Sc2InPAs2 (P-6m2)

Sc2InPAs2 was built from Sc2GaPAs2 (P-6m2; itself a randomly generated crystal) by replacing Ga by In.

VASP relaxed the cell in PBEsol, with PBE PAW potentials (P, Sc_sv, As, In_d), a 450 eV cutoff, Gaussian smearing of 0.1 eV. A copy was also relaxed with the machine-learned potential SevenNet-l3i5.

Computing times, on virtual CPUs of a shared server
Method | k-points | One run
PBEsol (VASP) | 11×11×4 | 1.9 min on 1 CPU
SevenNet-l3i5 | n/a | under 1 s on 1 CPU
One run is the wall time to compute the 6-atom cell from scratch, at fixed geometry with those k-points, plus any analysis of its bands, orbitals and charges, which differs between methods.

A machine-learned potential finds that this structure, once disturbed, distorts and gains at least 272 meV per atom. The density of states is a broadened average over interpolated bands, and can be 20% or more from the value at the Fermi level itself. The formation energy's elemental references include orthorhombic P.

The crystal is hexagonal (P-6m2). Its primitive cell in extended XYZ format, in Å:
6
Lattice="4.4642 0 0 -2.2321 3.8661 0 0 0 9.1311" pbc="T T T"
P 0 0 4.566
Sc 0 0 7.063
Sc 0 0 2.068
In 2.232 1.289 4.566
As 2.232 1.289 7.677
As 2.232 1.289 1.455

Formation energy (eV/atom): PBEsol gives −0.508, SevenNet-l3i5 gives −0.593
Volume per atom (Å³): PBEsol gives 26.27, SevenNet-l3i5 gives 26.39
Density of states at E_F (states/eV per atom): PBEsol gives 0.26

It has no band gap in PBEsol.

At 0 K, SevenNet-l3i5 finds it unstable, with imaginary vibration at the zone centre (down to 40i cm⁻¹).